Relaxed crystal structures

Na2AgBi (Cmcm), relaxed in r2SCAN+rVV10:
{"group": "Cmcm", "cell": {"a": 9.311, "b": 8.003, "c": 5.751}, "sites": [["Na", "8g", 0.1801, 0.3467, 0.25], ["Ag", "4a", 0, 0, 0], ["Bi", "4c", 0, 0.7009, 0.25]]}

Na2PtTe (Cmcm), relaxed in r2SCAN+rVV10:
{"group": "Cmcm", "cell": {"a": 9.064, "b": 7.121, "c": 5.791}, "sites": [["Na", "8g", 0.177, 0.3159, 0.25], ["Pt", "4a", 0, 0, 0], ["Te", "4c", 0, 0.6991, 0.25]]}

NaTe (Cmcm), relaxed in r2SCAN+rVV10:
{"group": "Cmcm", "cell": {"a": 9.255, "b": 6.658, "c": 8.262}, "sites": [["Na", "8g", 0.182, 0.2679, 0.25], ["Te", "4a", 0, 0, 0], ["Te", "4c", 0, 0.6603, 0.25]]}

Na2PoTe (Cmcm), relaxed in r2SCAN+rVV10:
{"group": "Cmcm", "cell": {"a": 9.29, "b": 6.754, "c": 8.482}, "sites": [["Na", "8g", 0.1856, 0.2786, 0.25], ["Po", "4a", 0, 0, 0], ["Te", "4c", 0, 0.659, 0.25]]}

Na2PoTe (Cmcm), relaxed in r2SCAN+rVV10:
{"group": "Cmcm", "cell": {"a": 9.49, "b": 6.76, "c": 8.355}, "sites": [["Na", "8g", 0.1794, 0.2481, 0.25], ["Te", "4a", 0, 0, 0], ["Po", "4c", 0, 0.6515, 0.25]]}

NaAuTe2 (Cmcm), relaxed in r2SCAN+rVV10:
{"group": "Cmcm", "cell": {"a": 7.949, "b": 9.602, "c": 6.981}, "sites": [["Te", "8g", 0.228, 0.0931, 0.25], ["Au", "4a", 0, 0, 0], ["Na", "4c", 0, 0.3562, 0.25]]}
